Relaxed crystal structures

MoP2O6 (P21/m), relaxed in r2SCAN:
{"group": "P2_1/m", "cell": {"a": 7.327, "b": 13.493, "c": 5.589, "beta": 111.35}, "sites": [["Mo", "4f", 0.0553, 0.9733, 0.1941], ["P", "4f", 0.3228, 0.1403, 0.1295], ["P", "4f", 0.7376, 0.1398, 0.1212], ["O", "4f", 0.2947, 0.0755, 0.3305], ["O", "4f", 0.8797, 0.0753, 0.3238], ["O", "4f", 0.1639, 0.1389, 0.8693], ["O", "4f", 0.7528, 0.136, 0.8618], ["O", "4f", 0.5233, 0.1109, 0.098], ["O", "2e", 0.3666, 0.25, 0.2412], ["O", "2e", 0.7614, 0.25, 0.2308]]}

Y2MoO5 (P4/m), relaxed in r2SCAN:
{"group": "P4/m", "cell": {"a": 12.029, "c": 5.821}, "sites": [["Y", "4k", 0.2014, 0.1148, 0.5], ["Y", "4k", 0.3044, 0.3849, 0.5], ["Y", "4j", 0.0962, 0.2725, 0], ["Y", "4j", 0.2222, 0.6175, 0], ["Mo", "2g", 0, 0, 0.1896], ["Mo", "2h", 0.5, 0.5, 0.187], ["Mo", "4i", 0, 0.5, 0.281], ["O", "8l", 0.0427, 0.1532, 0.2724], ["O", "8l", 0.5387, 0.6579, 0.2616], ["O", "8l", 0.2436, 0.2578, 0.2473], ["O", "8l", 0.055, 0.6431, 0.2393], ["O", "4k", 0.1177, 0.4553, 0.5], ["O", "4j", 0.1061, 0.4616, 0]]}

Y2MoO5 (P4/m), relaxed in HSE06:
{"group": "P4/m", "cell": {"a": 12.008, "c": 5.801}, "sites": [["Y", "4k", 0.2009, 0.1147, 0.5], ["Y", "4k", 0.3046, 0.3847, 0.5], ["Y", "4j", 0.0968, 0.2727, 0], ["Y", "4j", 0.2222, 0.6172, 0], ["Mo", "2g", 0, 0, 0.1882], ["Mo", "2h", 0.5, 0.5, 0.1859], ["Mo", "4i", 0, 0.5, 0.2813], ["O", "8l", 0.0426, 0.1528, 0.2713], ["O", "8l", 0.5388, 0.6571, 0.2614], ["O", "8l", 0.2439, 0.2576, 0.2474], ["O", "8l", 0.0545, 0.6421, 0.2394], ["O", "4k", 0.1168, 0.4557, 0.5], ["O", "4j", 0.1056, 0.4618, 0]]}

Er2MoO5 (P4/m), relaxed in r2SCAN:
{"group": "P4/m", "cell": {"a": 11.897, "c": 5.77}, "sites": [["Er", "4k", 0.201, 0.116, 0.5], ["Er", "4k", 0.3048, 0.3842, 0.5], ["Er", "4j", 0.0964, 0.2726, 0], ["Er", "4j", 0.222, 0.6183, 0], ["Mo", "2g", 0, 0, 0.1908], ["Mo", "2h", 0.5, 0.5, 0.1882], ["Mo", "4i", 0, 0.5, 0.2805], ["O", "8l", 0.0433, 0.1546, 0.2737], ["O", "8l", 0.5391, 0.6595, 0.2624], ["O", "8l", 0.2433, 0.2584, 0.2471], ["O", "8l", 0.0561, 0.6445, 0.2379], ["O", "4k", 0.119, 0.4541, 0.5], ["O", "4j", 0.1078, 0.4609, 0]]}

Sc2MoO5 (P4/m), relaxed in r2SCAN:
{"group": "P4/m", "cell": {"a": 11.438, "c": 5.579}, "sites": [["Sc", "4k", 0.2008, 0.126, 0.5], ["Sc", "4k", 0.3047, 0.3829, 0.5], ["Sc", "4j", 0.1, 0.2726, 0], ["Sc", "4j", 0.2233, 0.6192, 0], ["Mo", "2g", 0, 0, 0.1955], ["Mo", "2h", 0.5, 0.5, 0.1932], ["Mo", "4i", 0, 0.5, 0.2782], ["O", "8l", 0.0494, 0.1593, 0.2736], ["O", "8l", 0.5358, 0.6665, 0.2635], ["O", "8l", 0.245, 0.2628, 0.2475], ["O", "8l", 0.0623, 0.6483, 0.2336], ["O", "4k", 0.1222, 0.4477, 0.5], ["O", "4j", 0.1143, 0.4564, 0]]}

Hf2MoO5 (P-1), relaxed in r2SCAN:
{"group": "P-1", "cell": {"a": 5.361, "b": 6.095, "c": 6.547, "alpha": 83.71, "beta": 75.58, "gamma": 72.05}, "sites": [["Hf", "2i", 0.07, 0.4811, 0.2343], ["Hf", "2i", 0.3526, 0.8134, 0.4628], ["Mo", "2i", 0.1864, 0.0097, 0.0215], ["O", "2i", 0.0485, 0.1408, 0.3406], ["O", "2i", 0.2048, 0.3412, 0.943], ["O", "2i", 0.2734, 0.4449, 0.5219], ["O", "2i", 0.2799, 0.7067, 0.198], ["O", "2i", 0.4156, 0.9697, 0.7032]]}

Sc2TcO5 (P-1), relaxed in r2SCAN:
{"group": "P-1", "cell": {"a": 5.426, "b": 6.391, "c": 6.469, "alpha": 84.14, "beta": 79.93, "gamma": 60.85}, "sites": [["Sc", "2i", 0.1207, 0.4339, 0.2486], ["Sc", "2i", 0.3024, 0.7671, 0.4912], ["Tc", "2i", 0.2113, -0.0416, 0.0248], ["O", "2i", 0.1174, 0.0934, 0.3321], ["O", "2i", 0.18, 0.2661, 0.964], ["O", "2i", 0.2579, 0.4557, 0.5467], ["O", "2i", 0.282, 0.6828, 0.1903], ["O", "2i", 0.4129, 0.8204, 0.773]]}

Lu2MoO5 (P4/m), relaxed in r2SCAN:
{"group": "P4/m", "cell": {"a": 11.832, "c": 5.741}, "sites": [["Lu", "4k", 0.201, 0.117, 0.5], ["Lu", "4k", 0.3045, 0.384, 0.5], ["Lu", "4j", 0.097, 0.273, 0], ["Lu", "4j", 0.2222, 0.6185, 0], ["Mo", "2g", 0, 0, 0.1913], ["Mo", "2h", 0.5, 0.5, 0.189], ["Mo", "4i", 0, 0.5, 0.2803], ["O", "8l", 0.0434, 0.1556, 0.273], ["O", "8l", 0.5384, 0.6608, 0.262], ["O", "8l", 0.2433, 0.2591, 0.247], ["O", "8l", 0.0571, 0.6449, 0.2372], ["O", "4k", 0.1196, 0.4532, 0.5], ["O", "4j", 0.1088, 0.4604, 0]]}

Er2MoO5 (C2/m), relaxed in r2SCAN:
{"group": "I2/m", "cell": {"a": 8.282, "b": 5.641, "c": 8.818, "beta": 86.05}, "sites": [["Er", "4i", 0.3226, 0.5, 0.123], ["Er", "4i", 0.9282, 0.5, 0.3232], ["Mo", "4g", 0, 0.2096, 0], ["O", "4i", 0.1736, 0, 0.9067], ["O", "4i", 0.1517, 0.5, 0.9229], ["O", "8j", 0.1027, 0.2511, 0.1945], ["O", "4h", 0.5, 0.2503, 0]]}

Er2MoO5 (P42/m), relaxed in r2SCAN:
{"group": "P4_2/m", "cell": {"a": 8.529, "c": 5.684}, "sites": [["Er", "4j", 0.3174, 0.6062, 0.5], ["Er", "4j", 0.8981, 0.8316, 0.5], ["Mo", "4i", 0, 0.5, 0.2077], ["O", "4j", 0.1561, 0.3988, 0], ["O", "4j", 0.141, 0.4209, 0.5], ["O", "8k", 0.1229, 0.6946, 0.2491], ["O", "2e", 0, 0, 0.25], ["O", "2f", 0.5, 0.5, 0.25]]}

Dy2MoO5 (P4/m), relaxed in r2SCAN:
{"group": "P4/m", "cell": {"a": 12.01, "c": 5.813}, "sites": [["Dy", "4k", 0.2014, 0.1148, 0.5], ["Dy", "4k", 0.3047, 0.3848, 0.5], ["Dy", "4j", 0.096, 0.2725, 0], ["Dy", "4j", 0.2218, 0.6179, 0], ["Mo", "2g", 0, 0, 0.1899], ["Mo", "2h", 0.5, 0.5, 0.1872], ["Mo", "4i", 0, 0.5, 0.2809], ["O", "8l", 0.0432, 0.1532, 0.2731], ["O", "8l", 0.5396, 0.6579, 0.2618], ["O", "8l", 0.2434, 0.2577, 0.2471], ["O", "8l", 0.055, 0.6435, 0.2392], ["O", "4k", 0.1181, 0.4553, 0.5], ["O", "4j", 0.1062, 0.4616, 0]]}

Dy2MoO5 (C2/m), relaxed in r2SCAN:
{"group": "I2/m", "cell": {"a": 8.374, "b": 5.672, "c": 8.894, "beta": 86.2}, "sites": [["Dy", "4i", 0.322, 0.5, 0.1231], ["Dy", "4i", 0.9265, 0.5, 0.3227], ["Mo", "4g", 0, 0.2092, 0], ["O", "4i", 0.1713, 0, 0.9075], ["O", "4i", 0.1496, 0.5, 0.9242], ["O", "8j", 0.1018, 0.2503, 0.1932], ["O", "4h", 0.5, 0.2503, 0]]}

Dy2MoO5 (P2/m), relaxed in r2SCAN:
{"group": "P2/m", "cell": {"a": 8.616, "b": 5.804, "c": 8.413, "beta": 88.23}, "sites": [["Dy", "2m", 0.1269, 0, 0.3289], ["Dy", "2m", 0.3326, 0, 0.8938], ["Dy", "2n", 0.1886, 0.5, 0.5784], ["Dy", "2n", 0.4128, 0.5, 0.1854], ["Mo", "2i", 0, 0.2807, 0], ["Mo", "2l", 0.5, 0.1883, 0.5], ["O", "2n", 0.0759, 0.5, 0.8352], ["O", "2m", 0.0692, 0, 0.8508], ["O", "4o", 0.1916, 0.2391, 0.0904], ["O", "4o", 0.6933, 0.2657, 0.6117], ["O", "4o", 0.3817, 0.2664, 0.6996], ["O", "2j", 0.5, 0.2483, 0], ["O", "2k", 0, 0.2472, 0.5]]}
